Relaxed structures from a DFT study of the reaction N-H* + GaMe3 → N-GaMe2* + CH4 (first ligand exchange) on β-Si3N4(0001) with 6.0 NH2 and 6.0 NH per nm²

They can include metastable forms and reference structures, such as a clean host or a free molecule. Learned potentials proposed many of the starting structures, and made any amorphous part.

A slab (C2GaH50N69Si45), relaxed in r2SCAN+rVV10 with the first 60 atoms held:
167
Lattice="13.1581 0 0 -6.5791 11.3953 0 0 0 25" pbc="T T F"
H 10.907 0.976 6
H 6.859 1.361 6
H 1.971 1.461 6
H 4.328 4.775 6
H 0.28 5.159 6
H 8.55 5.26 6
H -2.251 8.573 6
H 6.859 8.958 6
H 1.971 9.058 6
H 4.546 1.866 6.36
H -0.657 2.727 6.36
H 9.269 3.005 6.359
H -2.033 5.664 6.36
H 5.922 6.525 6.36
H 2.689 6.803 6.359
H 4.546 9.463 6.36
H -0.657 10.323 6.36
H -3.89 10.602 6.359
N 8.772 0 7.197
Si 10.487 0.212 7.197
Si 7.731 1.379 7.197
Si 1.52 2.207 7.197
N -0.203 2.392 7.197
N 4.609 2.426 7.197
N 8.752 2.779 7.197
N 2.193 3.798 7.197
Si 3.908 4.011 7.197
Si 1.152 5.177 7.197
Si 8.099 6.006 7.197
N -1.97 6.225 7.197
N 6.376 6.191 7.197
N 2.173 6.577 7.197
N -4.386 7.597 7.197
Si -2.672 7.809 7.197
Si 7.731 8.975 7.197
Si 1.52 9.804 7.197
N -0.203 9.989 7.197
N 4.609 10.023 7.197
N -4.406 10.375 7.197
N 4.386 0 8.649
N 10.985 1.02 8.649
N 1.97 1.372 8.649
N 6.783 1.406 8.649
Si 5.059 1.591 8.649
Si -1.152 2.42 8.649
Si 9.251 3.586 8.649
N -2.193 3.799 8.649
N 4.406 4.818 8.649
N 0.203 5.205 8.649
N 8.549 5.171 8.649
Si -1.52 5.389 8.649
Si 5.427 6.218 8.649
Si 2.672 7.384 8.649
N 4.386 7.597 8.649
N -2.173 8.617 8.649
N 1.97 8.969 8.649
N 6.782 9.003 8.649
Si 5.059 9.188 8.649
Si -1.152 10.017 8.649
Si -3.908 11.183 8.649
Si 10.492 0.2 10.102
Si 7.738 1.39 10.103
Si 1.506 2.208 10.102
N -0.219 2.392 10.094
N 4.617 2.413 10.094
N 8.761 2.792 10.095
N 2.193 3.799 10.132
Si 3.915 3.998 10.101
Si 1.159 5.19 10.101
Si 8.086 6.006 10.102
N -1.962 6.212 10.095
N 6.361 6.19 10.094
N 2.181 6.592 10.093
N -4.386 7.597 10.132
Si -2.664 7.798 10.102
Si 7.738 8.987 10.101
Si 1.505 9.802 10.107
N -0.219 9.988 10.094
N 4.617 10.01 10.094
N -4.399 10.389 10.094
N 2.193 11.394 10.134
N 4.384 0.001 11.644
N 10.992 1 11.558
N 1.95 1.375 11.556
N 6.796 1.422 11.557
Si 5.077 1.586 11.554
Si -1.164 2.408 11.555
Si 9.246 3.6 11.557
N -2.193 3.798 11.648
N 4.414 4.798 11.556
N 0.216 5.221 11.556
N 8.531 5.174 11.557
Si -1.505 5.385 11.556
Si 5.417 6.205 11.555
Si 2.668 7.402 11.553
N 4.387 7.596 11.647
N -2.168 8.6 11.556
N 1.944 8.972 11.567
N 6.795 9.017 11.556
Si 5.075 9.182 11.553
Si -1.164 10.008 11.554
Si -3.912 11.198 11.554
N -0.154 2.428 12.934
N 4.56 2.449 12.936
N 8.754 2.723 12.939
N 6.423 6.221 12.937
N -2.018 6.25 12.937
N 2.2 6.499 12.93
N -0.163 10.034 12.934
N 4.553 10.045 12.934
N -4.403 10.321 12.937
Si 10.474 0.228 13.023
Si 7.72 1.363 13.024
Si 1.538 2.206 13.019
Si 3.899 4.02 13.017
Si 1.146 5.153 13.016
Si 8.118 6.007 13.021
Si -2.68 7.824 13.02
Si 7.725 8.959 13.018
Si 1.528 9.81 13.043
N 8.772 0.003 13.196
N 2.195 3.793 13.186
N -4.385 7.597 13.187
H 4.145 1.815 13.618
H 9.509 2.683 13.624
H -0.494 3.106 13.615
H -2.431 5.618 13.622
H 2.983 6.403 13.579
H 6.081 6.896 13.621
H 4.154 9.404 13.616
H -3.644 10.275 13.618
H -0.511 10.704 13.618
H 1.856 7.918 14.255
N 10.948 1.123 14.419
N 6.707 1.303 14.421
N 2.094 1.372 14.427
N 4.338 4.93 14.422
N 0.147 5.098 14.425
N 8.676 5.175 14.428
N -2.232 8.724 14.426
N 1.979 8.914 14.436
N 6.72 8.902 14.428
H 11.929 1.347 14.51
H 6.04 2.049 14.548
H -1.249 8.924 14.55
H 1.787 0.419 14.558
H 8.364 4.224 14.565
H 5.317 5.135 14.558
H -0.514 5.85 14.557
H 6.079 9.674 14.554
H 10.555 0.806 15.293
H 7.167 1.058 15.285
H 2.03 1.905 15.283
H 3.901 4.62 15.279
H 0.64 4.886 15.28
H 8.618 5.71 15.283
H -2.652 8.392 15.284
H 7.228 8.708 15.281
H 8.836 0.407 16.236
Ga 2.291 9.223 16.205
H 2.214 6.719 16.677
C 2.332 11.015 16.985
C 2.576 7.583 17.236
H 3.645 7.439 17.413
H 3.243 11.169 17.567
H 1.493 11.124 17.678
H 2.084 7.61 18.209

A slab (C2GaH50N69Si45), relaxed in r2SCAN+rVV10 with the first 60 atoms held:
167
Lattice="13.1581 0 0 -6.5791 11.3953 0 0 0 25" pbc="T T F"
H 10.907 0.976 6
H 6.859 1.361 6
H 1.971 1.461 6
H 4.328 4.775 6
H 0.28 5.159 6
H 8.55 5.26 6
H -2.251 8.573 6
H 6.859 8.958 6
H 1.971 9.058 6
H 4.546 1.866 6.36
H -0.657 2.727 6.36
H 9.268 3.005 6.359
H -2.033 5.664 6.36
H 5.922 6.525 6.36
H 2.69 6.803 6.359
H 4.546 9.463 6.36
H -0.657 10.323 6.36
H -3.89 10.602 6.359
N 8.772 0 7.197
Si 10.487 0.212 7.197
Si 7.731 1.378 7.197
Si 1.52 2.207 7.197
N -0.203 2.392 7.197
N 4.609 2.426 7.197
N 8.752 2.779 7.197
N 2.193 3.798 7.197
Si 3.908 4.011 7.197
Si 1.152 5.177 7.197
Si 8.099 6.006 7.197
N -1.97 6.225 7.197
N 6.376 6.19 7.197
N 2.173 6.577 7.197
N -4.386 7.597 7.197
Si -2.672 7.809 7.197
Si 7.731 8.975 7.197
Si 1.52 9.804 7.197
N -0.203 9.989 7.197
N 4.609 10.023 7.197
N -4.406 10.375 7.197
N 4.386 0 8.649
N 10.985 1.02 8.649
N 1.97 1.372 8.649
N 6.782 1.406 8.649
Si 5.059 1.591 8.649
Si -1.152 2.42 8.649
Si 9.251 3.586 8.649
N -2.193 3.798 8.649
N 4.406 4.818 8.649
N 0.203 5.205 8.649
N 8.549 5.171 8.649
Si -1.52 5.39 8.649
Si 5.427 6.218 8.649
Si 2.672 7.384 8.649
N 4.386 7.597 8.649
N -2.173 8.617 8.649
N 1.97 8.969 8.649
N 6.782 9.003 8.649
Si 5.059 9.188 8.649
Si -1.152 10.017 8.649
Si -3.908 11.183 8.649
Si 10.492 0.2 10.103
Si 7.738 1.389 10.103
Si 1.505 2.208 10.102
N -0.219 2.392 10.095
N 4.617 2.413 10.094
N 8.76 2.792 10.095
N 2.193 3.799 10.133
Si 3.914 3.998 10.102
Si 1.159 5.189 10.102
Si 8.086 6.006 10.102
N -1.962 6.211 10.095
N 6.361 6.19 10.095
N 2.181 6.591 10.094
N -4.386 7.597 10.132
Si -2.665 7.798 10.102
Si 7.738 8.987 10.101
Si 1.505 9.802 10.108
N -0.219 9.988 10.094
N 4.617 10.01 10.094
N -4.4 10.388 10.094
N 2.193 11.394 10.134
N 4.384 0.001 11.644
N 10.991 1 11.558
N 1.95 1.374 11.556
N 6.796 1.422 11.557
Si 5.076 1.585 11.555
Si -1.164 2.408 11.556
Si 9.245 3.601 11.557
N 10.964 3.798 11.649
N 4.414 4.798 11.556
N 0.215 5.22 11.557
N 8.53 5.174 11.557
Si -1.505 5.385 11.556
Si 5.417 6.206 11.555
Si 2.668 7.403 11.553
N 4.387 7.597 11.648
N -2.168 8.6 11.557
N 1.945 8.972 11.567
N 6.795 9.017 11.557
Si 5.075 9.183 11.553
Si -1.164 10.008 11.554
Si -3.912 11.198 11.555
N -0.155 2.427 12.935
N 4.56 2.448 12.936
N 8.753 2.724 12.939
N -2.019 6.25 12.937
N 6.422 6.221 12.938
N 2.201 6.498 12.929
N -0.163 10.034 12.934
N 4.554 10.047 12.935
N -4.403 10.32 12.938
Si 10.474 0.229 13.023
Si 7.72 1.363 13.024
Si 1.537 2.205 13.02
Si 3.899 4.019 13.016
Si 1.146 5.152 13.017
Si 8.117 6.007 13.021
Si -2.68 7.824 13.02
Si 7.725 8.96 13.018
Si 1.528 9.811 13.043
N 8.772 0.002 13.196
N 2.196 3.793 13.185
N -4.386 7.597 13.187
H 4.144 1.814 13.618
H 9.508 2.682 13.622
H -0.495 3.102 13.619
H -2.432 5.617 13.622
H 2.981 6.408 13.582
H 6.081 6.896 13.621
H 4.158 9.406 13.618
H -3.645 10.275 13.618
H -0.513 10.702 13.619
H 1.833 7.917 14.249
N 10.941 1.127 14.419
N 6.709 1.301 14.422
N 2.095 1.372 14.428
N 4.34 4.924 14.426
N 0.15 5.102 14.427
N 8.675 5.175 14.429
N -2.232 8.724 14.427
N 1.975 8.91 14.434
N 6.719 8.902 14.429
H 11.92 1.347 14.527
H -0.513 5.855 14.548
H 1.787 0.419 14.558
H 6.042 2.047 14.554
H 8.364 4.224 14.565
H 5.322 5.124 14.555
H -1.249 8.921 14.553
H 6.081 9.674 14.557
H 10.526 0.825 15.288
H 7.171 1.052 15.284
H 2.024 1.905 15.283
H 3.919 4.583 15.28
H 0.657 4.922 15.283
H 8.617 5.71 15.284
H -2.656 8.394 15.283
H 7.226 8.702 15.281
Ga 2.297 9.188 16.207
H 8.815 0.372 16.314
H 2.964 6.77 16.602
C 2.474 10.962 17.007
C 2.442 7.512 17.21
H 1.442 7.121 17.423
H 3.493 11.111 17.374
H 1.814 11.043 17.874
H 2.965 7.623 18.16

A slab (C2GaH50N69Si45), relaxed in r2SCAN+rVV10 with the first 60 atoms held:
167
Lattice="13.1581 0 0 -6.5791 11.3953 0 0 0 25" pbc="T T F"
H 10.907 0.976 6
H 6.859 1.361 6
H 1.971 1.461 6
H 4.328 4.775 6
H 0.28 5.159 6
H 8.55 5.26 6
H -2.251 8.573 6
H 6.859 8.958 6
H 1.971 9.058 6
H 4.546 1.866 6.36
H -0.657 2.727 6.36
H 9.269 3.005 6.359
H -2.033 5.664 6.36
H 5.922 6.525 6.36
H 2.689 6.803 6.359
H 4.546 9.463 6.36
H -0.657 10.323 6.36
H -3.89 10.602 6.359
N 8.772 0 7.197
Si 10.487 0.212 7.197
Si 7.731 1.379 7.197
Si 1.52 2.207 7.197
N -0.203 2.392 7.197
N 4.609 2.426 7.197
N 8.752 2.779 7.197
N 2.193 3.798 7.197
Si 3.908 4.011 7.197
Si 1.152 5.177 7.197
Si 8.099 6.006 7.197
N -1.97 6.225 7.197
N 6.376 6.191 7.197
N 2.173 6.577 7.197
N -4.386 7.597 7.197
Si -2.672 7.809 7.197
Si 7.731 8.975 7.197
Si 1.52 9.804 7.197
N -0.203 9.989 7.197
N 4.609 10.023 7.197
N -4.406 10.375 7.197
N 4.386 0 8.649
N 10.985 1.02 8.649
N 1.97 1.372 8.649
N 6.783 1.406 8.649
Si 5.059 1.591 8.649
Si -1.152 2.42 8.649
Si 9.251 3.586 8.649
N -2.193 3.799 8.649
N 4.406 4.818 8.649
N 0.203 5.205 8.649
N 8.549 5.171 8.649
Si -1.52 5.389 8.649
Si 5.427 6.218 8.649
Si 2.672 7.384 8.649
N 4.386 7.597 8.649
N -2.173 8.617 8.649
N 1.97 8.969 8.649
N 6.782 9.003 8.649
Si 5.059 9.188 8.649
Si -1.152 10.017 8.649
Si -3.908 11.183 8.649
Si 10.492 0.2 10.102
Si 7.738 1.389 10.103
Si 1.505 2.208 10.102
N -0.219 2.392 10.094
N 4.617 2.413 10.094
N 8.76 2.792 10.095
N 2.193 3.799 10.133
Si 3.915 3.998 10.101
Si 1.159 5.189 10.102
Si 8.086 6.006 10.102
N -1.962 6.211 10.095
N 6.361 6.19 10.094
N 2.181 6.591 10.093
N -4.386 7.597 10.131
Si -2.664 7.797 10.102
Si 7.738 8.987 10.101
Si 1.505 9.802 10.107
N -0.219 9.988 10.094
N 4.617 10.01 10.094
N -4.399 10.389 10.094
N 2.193 11.394 10.134
N 4.384 0.001 11.643
N 10.992 1 11.558
N 1.95 1.375 11.556
N 6.796 1.422 11.557
Si 5.077 1.586 11.554
Si -1.164 2.408 11.556
Si 9.245 3.6 11.557
N -2.194 3.798 11.649
N 4.415 4.798 11.556
N 0.216 5.22 11.557
N 8.53 5.174 11.557
Si -1.505 5.385 11.556
Si 5.417 6.206 11.555
Si 2.668 7.402 11.553
N 4.387 7.596 11.647
N -2.168 8.6 11.556
N 1.945 8.972 11.567
N 6.795 9.018 11.556
Si 5.075 9.183 11.553
Si -1.164 10.008 11.554
Si -3.912 11.198 11.554
N -0.154 2.428 12.934
N 4.56 2.448 12.936
N 8.754 2.723 12.939
N 6.422 6.222 12.938
N -2.019 6.25 12.937
N 2.201 6.498 12.93
N -0.163 10.034 12.933
N 4.553 10.045 12.934
N -4.402 10.321 12.937
Si 10.474 0.228 13.023
Si 7.721 1.363 13.024
Si 1.538 2.205 13.019
Si 3.899 4.02 13.017
Si 1.146 5.152 13.017
Si 8.117 6.007 13.021
Si -2.68 7.824 13.019
Si 7.725 8.96 13.017
Si 1.528 9.81 13.042
N 8.772 0.002 13.197
N 2.196 3.793 13.185
N -4.386 7.598 13.186
H 4.144 1.814 13.618
H 9.509 2.681 13.623
H -0.494 3.104 13.617
H -2.433 5.618 13.621
H 2.982 6.406 13.581
H 6.081 6.898 13.62
H 4.158 9.405 13.619
H -3.644 10.275 13.617
H -0.513 10.702 13.618
H 1.835 7.916 14.247
N 10.945 1.126 14.419
N 6.708 1.301 14.422
N 2.094 1.372 14.428
N 4.34 4.927 14.424
N 0.147 5.101 14.425
N 8.676 5.175 14.428
N -2.234 8.724 14.427
N 1.975 8.909 14.434
N 6.72 8.902 14.428
H 11.926 1.349 14.515
H -0.518 5.852 14.545
H 1.786 0.42 14.559
H 6.042 2.048 14.553
H 8.365 4.224 14.563
H 5.32 5.133 14.552
H -1.251 8.919 14.558
H 6.08 9.674 14.554
H 10.546 0.813 15.291
H 7.17 1.055 15.284
H 2.027 1.906 15.283
H 3.917 4.596 15.28
H 0.647 4.914 15.284
H 8.616 5.709 15.283
H -2.664 8.398 15.281
H 7.23 8.708 15.28
Ga 2.251 9.197 16.212
H 8.836 0.379 16.26
H 2.502 6.688 16.577
C 2.393 10.982 16.995
C 2.381 7.54 17.249
H 3.366 11.115 17.473
H 1.475 7.385 17.839
H 1.639 11.103 17.776
H 3.221 7.558 17.945
